Relaxed structures: I4/mcm Mo5Si3(100) on Fd-3m C(100)

1 cell of Mo5Si3(100) on 8 of C(100), with [001] along [011]; the film is strained by +4.5% and +2.9% in the plane and −2.1% along its normal. The learned potential PET-MAD placed the film on the substrate, for up to three pairs of terminations. DFT then relaxed up to 6 Å on each side of the interface, with the rest of the substrate held and the rest of the film rigid, and the same atoms of each slab alone.

The interface (128 C, 16 H, 30 Mo and 18 Si atoms), relaxed in r2SCAN+rVV10:
192
Lattice="5.0329 0 0 0 10.0658 0 0 0 43.2" pbc="T T F"
H 2.271 1.26 7.286
H 4.787 1.26 7.286
H 2.271 3.776 7.286
H 4.787 3.776 7.286
H 2.271 6.293 7.286
H 4.787 6.293 7.286
H 2.271 8.809 7.286
H 4.787 8.809 7.286
H 1.155 1.256 8.051
H 3.671 1.256 8.051
H 1.155 3.772 8.051
H 3.671 3.772 8.051
H 1.155 6.288 8.051
H 3.671 6.288 8.051
H 1.155 8.805 8.051
H 3.671 8.805 8.051
C 0.148 1.259 8.303
C 2.665 1.259 8.303
C 0.148 3.776 8.303
C 2.665 3.776 8.303
C 0.148 6.292 8.303
C 2.665 6.292 8.303
C 0.148 8.808 8.303
C 2.665 8.808 8.303
C 2.511 0.001 9.138
C 5.028 0.001 9.138
C 2.511 2.517 9.138
C 5.028 2.517 9.138
C 2.511 5.034 9.138
C 5.028 5.034 9.138
C 2.511 7.55 9.138
C 5.028 7.55 9.138
C 1.256 0 10.037
C 3.773 0 10.037
C 1.256 2.517 10.037
C 3.773 2.517 10.037
C 1.256 5.033 10.037
C 3.773 5.033 10.037
C 1.256 7.55 10.037
C 3.773 7.55 10.037
C 1.259 1.258 10.92
C 3.775 1.258 10.92
C 1.259 3.775 10.92
C 3.775 3.775 10.92
C 1.259 6.291 10.92
C 3.775 6.291 10.92
C 1.259 8.807 10.92
C 3.775 8.807 10.92
C 0 1.258 11.808
C 2.516 1.258 11.808
C 0 3.774 11.808
C 2.516 3.774 11.808
C 0 6.291 11.808
C 2.516 6.291 11.808
C 0 8.807 11.808
C 2.516 8.807 11.808
C 0 0 12.694
C 2.517 0 12.694
C 0 2.517 12.694
C 2.517 2.517 12.694
C 0 5.033 12.694
C 2.517 5.033 12.694
C 0 7.549 12.694
C 2.517 7.549 12.694
C 1.258 0 13.584
C 3.775 0 13.584
C 1.258 2.517 13.584
C 3.775 2.517 13.584
C 1.258 5.033 13.584
C 3.775 5.033 13.584
C 1.258 7.549 13.584
C 3.775 7.549 13.584
C 1.258 1.258 14.474
C 3.775 1.258 14.474
C 1.258 3.775 14.474
C 3.775 3.775 14.474
C 1.258 6.291 14.474
C 3.775 6.291 14.474
C 1.258 8.808 14.474
C 3.775 8.808 14.474
C 0 1.258 15.363
C 2.517 1.258 15.363
C 0 3.775 15.363
C 2.517 3.775 15.363
C 0 6.291 15.363
C 2.517 6.291 15.363
C 0 8.808 15.363
C 2.517 8.808 15.363
C 0 0 16.253
C 2.517 0 16.253
C 0 2.517 16.253
C 2.517 2.517 16.253
C 0 5.033 16.253
C 2.517 5.033 16.253
C 0 7.549 16.253
C 2.517 7.549 16.253
C 1.258 0 17.143
C 3.775 0 17.143
C 1.258 2.517 17.143
C 3.775 2.517 17.143
C 1.258 5.033 17.143
C 3.775 5.033 17.143
C 1.258 7.549 17.143
C 3.775 7.549 17.143
C 1.268 1.258 18.031
C 3.772 1.258 18.029
C 1.265 3.775 18.028
C 3.772 3.777 18.029
C 1.263 6.291 18.035
C 3.77 6.291 18.036
C 1.271 8.808 18.032
C 3.767 8.805 18.033
C 2.525 1.245 18.949
C 0.004 1.272 18.892
C 0.002 3.778 18.891
C 2.516 3.776 18.946
C 5.032 6.277 18.903
C 0.004 8.805 18.874
C 2.513 6.304 18.956
C 2.518 8.807 18.977
C 0.015 -0.001 19.721
C 0 7.549 19.733
C 2.527 2.48 19.833
C 0.006 2.562 19.769
C 5.029 4.988 19.783
C 2.51 5.068 19.844
C 2.511 7.555 19.907
C 2.527 10.062 19.899
C 1.184 0.009 20.712
C 3.886 0.004 20.72
C 1.249 2.527 20.702
C 3.813 2.524 20.722
C 1.222 5.025 20.744
C 3.78 5.017 20.719
C 1.158 7.547 20.744
C 3.86 7.539 20.719
C 0.875 1.277 21.5
C 4.24 1.269 21.511
C 4.133 6.274 21.502
C 1.337 3.762 21.567
C 3.68 3.768 21.581
C 0.816 6.277 21.58
C 0.838 8.82 21.565
C 4.249 8.808 21.563
Mo 2.626 8.858 23.029
Mo 0.062 3.728 23.235
Si 1.442 1.245 23.354
Si 3.868 1.273 23.392
Mo 4.301 6.182 23.586
Mo 1.756 6.514 23.588
Mo 2.584 3.611 23.667
Mo 0.161 9.072 23.989
Si 3.145 7.891 25.178
Si 0.739 4.782 25.256
Mo 0.233 2.089 25.447
Mo 2.785 0.353 25.541
Mo 3.071 5.453 26.058
Mo 0.499 7.163 26.087
Si 2.861 2.906 26.452
Si 0.338 9.699 26.516
Mo 0.462 4.032 27.525
Mo 2.934 8.543 27.507
Mo 1.683 1.259 28.145
Mo 4.198 1.257 28.145
Si 1.681 6.29 28.146
Si 4.199 6.292 28.144
Mo 2.939 4.029 28.853
Mo 0.425 8.554 28.854
Si 0.42 2.956 29.723
Si 2.942 9.626 29.722
Mo 0.42 5.506 30.275
Mo 2.943 7.078 30.278
Mo 0.428 0.472 30.732
Mo 2.937 2.046 30.73
Si 2.938 4.619 31.257
Si 0.426 7.965 31.257
Mo 0.424 3.573 32.164
Mo 2.942 9.014 32.164
Si 1.677 1.262 32.819
Si 4.194 1.258 32.813
Mo 1.684 6.293 32.869
Mo 4.199 6.292 32.87
Mo 2.941 3.557 33.538
Mo 0.425 9.029 33.539
Si 0.434 4.61 34.559
Si 2.947 7.978 34.556
Mo 2.936 0.535 34.877
Mo 0.407 1.987 34.877
Mo 2.954 5.41 35.242
Mo 0.438 7.185 35.245
Si 2.908 2.873 35.947
Si 0.405 9.716 35.949

The strained slab of I4/mcm Mo5Si3(100) alone (30 Mo and 18 Si atoms), relaxed in r2SCAN+rVV10:
48
Lattice="5.0329 0 0 0 10.0658 0 0 0 26.88" pbc="T T F"
Mo 0.335 3.446 7.043
Mo 2.851 9.068 7.043
Si 1.59 1.223 7.176
Si 4.106 1.226 7.176
Mo 1.589 6.257 7.551
Mo 4.106 6.258 7.552
Mo 2.846 3.465 8.106
Mo 0.331 9.051 8.107
Si 0.329 4.638 9.103
Si 2.845 7.878 9.103
Mo 2.849 0.443 9.415
Mo 0.331 2.008 9.414
Mo 2.847 5.401 10.007
Mo 0.331 7.116 10.007
Si 2.848 2.87 10.524
Si 0.331 9.647 10.525
Mo 0.329 3.973 11.441
Mo 2.847 8.541 11.441
Mo 1.59 1.226 12.098
Mo 4.105 1.224 12.099
Si 1.588 6.257 12.1
Si 4.106 6.258 12.098
Mo 2.846 3.996 12.807
Mo 0.333 8.52 12.808
Si 0.328 2.922 13.677
Si 2.849 9.593 13.676
Mo 0.327 5.473 14.229
Mo 2.851 7.044 14.232
Mo 0.335 0.438 14.685
Mo 2.844 2.013 14.684
Si 2.845 4.585 15.211
Si 0.334 7.932 15.211
Mo 0.331 3.54 16.118
Mo 2.849 8.98 16.117
Si 1.585 1.228 16.773
Si 4.102 1.225 16.767
Mo 1.591 6.259 16.823
Mo 4.107 6.259 16.823
Mo 2.849 3.524 17.492
Mo 0.332 8.996 17.493
Si 0.342 4.577 18.513
Si 2.854 7.944 18.51
Mo 2.843 0.501 18.831
Mo 0.314 1.953 18.831
Mo 2.861 5.377 19.196
Mo 0.345 7.151 19.199
Si 2.815 2.839 19.901
Si 0.312 9.682 19.903

The interface (128 C, 16 H, 30 Mo and 18 Si atoms), relaxed in r2SCAN+rVV10:
192
Lattice="5.0329 0 0 0 10.0658 0 0 0 43.2" pbc="T T F"
H 2.271 1.26 7.402
H 4.787 1.26 7.402
H 2.271 3.776 7.402
H 4.787 3.776 7.402
H 2.271 6.293 7.402
H 4.787 6.293 7.402
H 2.271 8.809 7.402
H 4.787 8.809 7.402
H 1.155 1.256 8.167
H 3.671 1.256 8.167
H 1.155 3.772 8.167
H 3.671 3.772 8.167
H 1.155 6.288 8.167
H 3.671 6.288 8.167
H 1.155 8.805 8.167
H 3.671 8.805 8.167
C 0.148 1.259 8.419
C 2.665 1.259 8.419
C 0.148 3.776 8.419
C 2.665 3.776 8.419
C 0.148 6.292 8.419
C 2.665 6.292 8.419
C 0.148 8.808 8.419
C 2.665 8.808 8.419
C 2.511 0.001 9.254
C 5.028 0.001 9.254
C 2.511 2.517 9.254
C 5.028 2.517 9.254
C 2.511 5.034 9.254
C 5.028 5.034 9.254
C 2.511 7.55 9.254
C 5.028 7.55 9.254
C 1.256 0 10.153
C 3.773 0 10.153
C 1.256 2.517 10.153
C 3.773 2.517 10.153
C 1.256 5.033 10.153
C 3.773 5.033 10.153
C 1.256 7.55 10.153
C 3.773 7.55 10.153
C 1.259 1.258 11.036
C 3.775 1.258 11.036
C 1.259 3.775 11.036
C 3.775 3.775 11.036
C 1.259 6.291 11.036
C 3.775 6.291 11.036
C 1.259 8.807 11.036
C 3.775 8.807 11.036
C 0 1.258 11.924
C 2.516 1.258 11.924
C 0 3.774 11.924
C 2.516 3.774 11.924
C 0 6.291 11.924
C 2.516 6.291 11.924
C 0 8.807 11.924
C 2.516 8.807 11.924
C 0 0 12.81
C 2.517 0 12.81
C 0 2.517 12.81
C 2.517 2.517 12.81
C 0 5.033 12.81
C 2.517 5.033 12.81
C 0 7.549 12.81
C 2.517 7.549 12.81
C 1.258 0 13.7
C 3.775 0 13.7
C 1.258 2.517 13.7
C 3.775 2.517 13.7
C 1.258 5.033 13.7
C 3.775 5.033 13.7
C 1.258 7.549 13.7
C 3.775 7.549 13.7
C 1.258 1.258 14.589
C 3.775 1.258 14.589
C 1.258 3.775 14.589
C 3.775 3.775 14.589
C 1.258 6.291 14.589
C 3.775 6.291 14.589
C 1.258 8.808 14.589
C 3.775 8.808 14.589
C 0 1.258 15.479
C 2.517 1.258 15.479
C 0 3.775 15.479
C 2.517 3.775 15.479
C 0 6.291 15.479
C 2.517 6.291 15.479
C 0 8.808 15.479
C 2.517 8.808 15.479
C 0 0 16.369
C 2.517 0 16.369
C 0 2.517 16.369
C 2.517 2.517 16.369
C 0 5.033 16.369
C 2.517 5.033 16.369
C 0 7.549 16.369
C 2.517 7.549 16.369
C 1.258 0 17.258
C 3.775 0 17.258
C 1.258 2.517 17.258
C 3.775 2.517 17.258
C 1.258 5.033 17.258
C 3.775 5.033 17.258
C 1.258 7.549 17.258
C 3.775 7.549 17.258
C 1.263 1.264 18.145
C 3.772 1.264 18.144
C 1.256 8.802 18.142
C 3.781 8.802 18.143
C 1.254 3.777 18.151
C 3.78 3.778 18.15
C 1.263 6.288 18.151
C 3.775 6.288 18.152
C 0 1.277 19.02
C 2.518 1.259 19.041
C 2.518 3.794 19.025
C 0.003 6.276 19.031
C 0.003 8.809 19.039
C 2.518 8.789 19.017
C 0 3.772 19.069
C 2.519 6.299 19.068
C 0 0.073 19.903
C 2.515 2.573 19.904
C 2.519 5.024 19.939
C 5.032 5.044 19.942
C 5.031 7.499 19.906
C 2.516 9.991 19.901
C 0.004 2.481 19.961
C 2.518 7.589 19.96
C 3.774 0.001 20.802
C 1.258 10.063 20.803
C 1.28 2.516 20.861
C 3.756 2.515 20.854
C 1.26 5.035 20.867
C 3.774 5.032 20.871
C 1.239 7.547 20.856
C 3.795 7.549 20.86
C 1.728 1.233 21.591
C 3.305 1.236 21.59
C 0.79 8.827 21.591
C 4.245 8.832 21.59
C 1.163 3.768 21.708
C 3.872 3.763 21.708
C 1.355 6.299 21.71
C 3.678 6.299 21.71
Si 2.517 3.754 23.016
Si 0 6.31 23.017
Mo 2.52 0.87 23.557
Mo 0.004 9.19 23.558
Mo 5.032 4.005 23.889
Mo 2.515 6.059 23.891
Si 0.003 1.574 24.354
Si 2.52 8.487 24.356
Mo 2.516 2.679 25.252
Mo 0 7.381 25.254
Si 1.258 5.031 25.987
Si 3.775 5.03 25.988
Mo 1.258 10.063 26.085
Mo 3.775 10.065 26.085
Mo 5.032 2.752 26.688
Mo 2.517 7.309 26.689
Si 2.514 1.693 27.604
Si 0.002 8.368 27.604
Mo 2.513 4.245 28.12
Mo 0.004 5.816 28.124
Mo 5.03 0.785 28.576
Mo 2.521 9.276 28.577
Si 5.031 3.334 29.131
Si 2.52 6.725 29.13
Mo 2.515 2.256 30.001
Mo 0.001 7.803 30
Mo 1.259 5.031 30.708
Mo 3.775 5.028 30.709
Si 1.258 10.062 30.709
Si 3.776 10.063 30.708
Mo 0.002 2.265 31.386
Mo 2.518 7.795 31.385
Si 2.518 3.36 32.311
Si 0 6.701 32.312
Mo 2.519 0.818 32.807
Mo 5.031 9.248 32.805
Mo 0.009 4.294 33.362
Mo 2.517 5.766 33.362
Si 5.032 1.648 33.738
Si 2.515 8.414 33.736
Mo 5.03 7.26 34.75
Mo 2.522 2.803 34.752
Mo 3.77 0.003 35.258
Mo 1.265 10.064 35.259
Si 1.262 5.037 35.569
Si 3.779 5.027 35.564
Mo 0.019 2.735 35.829
Mo 2.534 7.332 35.83

The strained slab of I4/mcm Mo5Si3(100) alone (30 Mo and 18 Si atoms), relaxed in r2SCAN+rVV10:
48
Lattice="5.0329 0 0 0 10.0658 0 0 0 25.92" pbc="T T F"
Si 2.492 3.476 6.498
Si 5.004 6.569 6.497
Mo 2.511 0.965 7.177
Mo 5.027 9.08 7.177
Mo 5.014 4.247 7.56
Mo 2.496 5.799 7.56
Si 5.028 1.623 7.899
Si 2.511 8.422 7.899
Mo 2.497 2.742 8.917
Mo 5.015 7.303 8.916
Si 1.245 5.026 9.607
Si 3.762 5.021 9.607
Mo 1.259 10.057 9.569
Mo 3.775 10.055 9.568
Mo 5.022 2.732 10.282
Mo 2.509 7.314 10.281
Si 2.512 1.651 11.176
Si 0 8.394 11.175
Mo 2.509 4.237 11.705
Mo 5.032 5.809 11.709
Mo 5.026 0.777 12.161
Mo 2.517 9.268 12.162
Si 5.027 3.327 12.716
Si 2.515 6.717 12.715
Mo 2.511 2.249 13.586
Mo 5.029 7.795 13.585
Mo 1.255 5.023 14.293
Mo 3.77 5.021 14.293
Si 1.253 10.054 14.294
Si 3.771 10.056 14.292
Mo 5.031 2.258 14.971
Mo 2.513 7.788 14.97
Si 2.513 3.353 15.896
Si 5.029 6.693 15.896
Mo 2.514 0.81 16.391
Mo 5.027 9.24 16.39
Mo 0.005 4.287 16.946
Mo 2.513 5.758 16.947
Si 5.028 1.641 17.323
Si 2.51 8.406 17.321
Mo 2.518 2.795 18.337
Mo 5.026 7.252 18.334
Mo 1.261 10.056 18.844
Mo 3.766 10.061 18.843
Si 3.774 5.019 19.148
Si 1.258 5.029 19.153
Mo 0.015 2.727 19.413
Mo 2.53 7.325 19.415

The strained slab of I4/mcm Mo5Si3(100) alone (30 Mo and 18 Si atoms), relaxed in r2SCAN+rVV10:
48
Lattice="5.0329 0 0 0 10.0658 0 0 0 26.88" pbc="T T F"
Mo 2.521 5.752 6.556
Mo 0.003 7.352 6.556
Si 0.005 4.833 7.05
Si 2.521 8.271 7.051
Mo 2.522 3.841 8.144
Mo 0.005 9.264 8.144
Si 1.263 1.519 8.559
Si 3.78 1.52 8.559
Mo 1.263 6.552 8.771
Mo 3.78 6.552 8.771
Mo 0.005 3.767 9.414
Mo 2.521 9.338 9.413
Si 2.522 4.897 10.361
Si 0.005 8.208 10.361
Mo 0.005 0.776 10.838
Mo 2.522 2.263 10.838
Mo 0.005 5.73 11.346
Mo 2.522 7.375 11.346
Si 0.007 3.183 11.861
Si 2.522 9.921 11.861
Mo 2.522 4.292 12.732
Mo 0.004 8.812 12.734
Mo 1.263 1.518 13.441
Mo 3.781 1.52 13.44
Si 1.264 6.552 13.44
Si 3.779 6.551 13.442
Mo 0.004 4.29 14.149
Mo 2.524 8.815 14.15
Si 2.519 3.216 15.019
Si 0.007 9.887 15.018
Mo 2.521 5.743 15.547
Mo 0.008 7.363 15.546
Mo 2.524 0.801 16.068
Mo 0.001 2.24 16.066
Si 0.004 4.863 16.517
Si 2.526 8.248 16.517
Mo 2.519 3.751 17.485
Mo 0.006 9.363 17.486
Mo 1.264 6.558 18.087
Mo 3.781 6.556 18.087
Si 1.259 1.523 18.319
Si 3.776 1.522 18.323
Mo 0.007 3.865 18.776
Mo 2.525 9.251 18.777
Si 2.524 4.83 19.775
Si 0.009 8.287 19.779
Mo 0.003 5.856 20.378
Mo 2.518 7.26 20.379
